Relaxed structures: Sc3ZnN

Superlattices of Sc3ZnN and Y3ZnN were built with (111) interfaces. Each has n planes of Sc and then n of Y, and n was varied. Indices refer to the conventional cell of the ordered crystal (Pm-3m). Each stands free: its atoms and lattice relaxed, so the two kinds of layer share one in-plane lattice. The two pure crystals are given unstrained, in the same structure.

Sc3ZnN (Pm-3m), unstable to distortion according to a learned potential, relaxed in PBEsol:
{"group": "Pm-3m", "cell": {"a": 4.353}, "sites": [["N", "1b", 0.5, 0.5, 0.5], ["Sc", "3c", 0, 0.5, 0.5], ["Zn", "1a", 0, 0, 0]]}

Y3Sc3Zn2N2 (R-3m), 1 + 1 superlattice, unstable to distortion according to a learned potential, relaxed in PBEsol:
{"group": "R-3m", "cell": {"a": 6.415, "c": 15.703}, "sites": [["N", "6c", 0, 0, 0.2395], ["Sc", "9d", 0, 0.5, 0.5], ["Y", "9e", 0, 0.5, 0], ["Zn", "3a", 0, 0, 0], ["Zn", "3b", 0, 0, 0.5]]}

Y3Sc3Zn2N2 (R-3m), 2 + 2 superlattice, unstable to distortion according to a learned potential, relaxed in r2SCAN:
{"group": "R-3m", "cell": {"a": 6.479, "c": 31.743}, "sites": [["N", "3a", 0, 0, 0], ["N", "3b", 0, 0, 0.5], ["N", "6c", 0, 0, 0.2423], ["Sc", "18h", 0.0002, 0.5001, 0.8721], ["Y", "18h", 0.0004, 0.5002, 0.6221], ["Zn", "6c", 0, 0, 0.1268], ["Zn", "6c", 0, 0, 0.3785]]}

Y3Sc3Zn2N2 (R-3m), 2 + 2 superlattice, unstable to distortion according to a learned potential, relaxed in PBEsol:
{"group": "R-3m", "cell": {"a": 6.413, "c": 31.444}, "sites": [["N", "3a", 0, 0, 0], ["N", "3b", 0, 0, 0.5], ["N", "6c", 0, 0, 0.258], ["Sc", "18h", 0, 0.5, 0.6277], ["Y", "18h", 0, 0.5, 0.1222], ["Zn", "6c", 0, 0, 0.121], ["Zn", "6c", 0, 0, 0.3729]]}

Y3ZnN (Pm-3m), unstable to distortion according to a learned potential, relaxed in r2SCAN:
{"group": "Pm-3m", "cell": {"a": 4.765}, "sites": [["N", "1b", 0.5, 0.5, 0.5], ["Y", "3c", 0, 0.5, 0.5], ["Zn", "1a", 0, 0, 0]]}
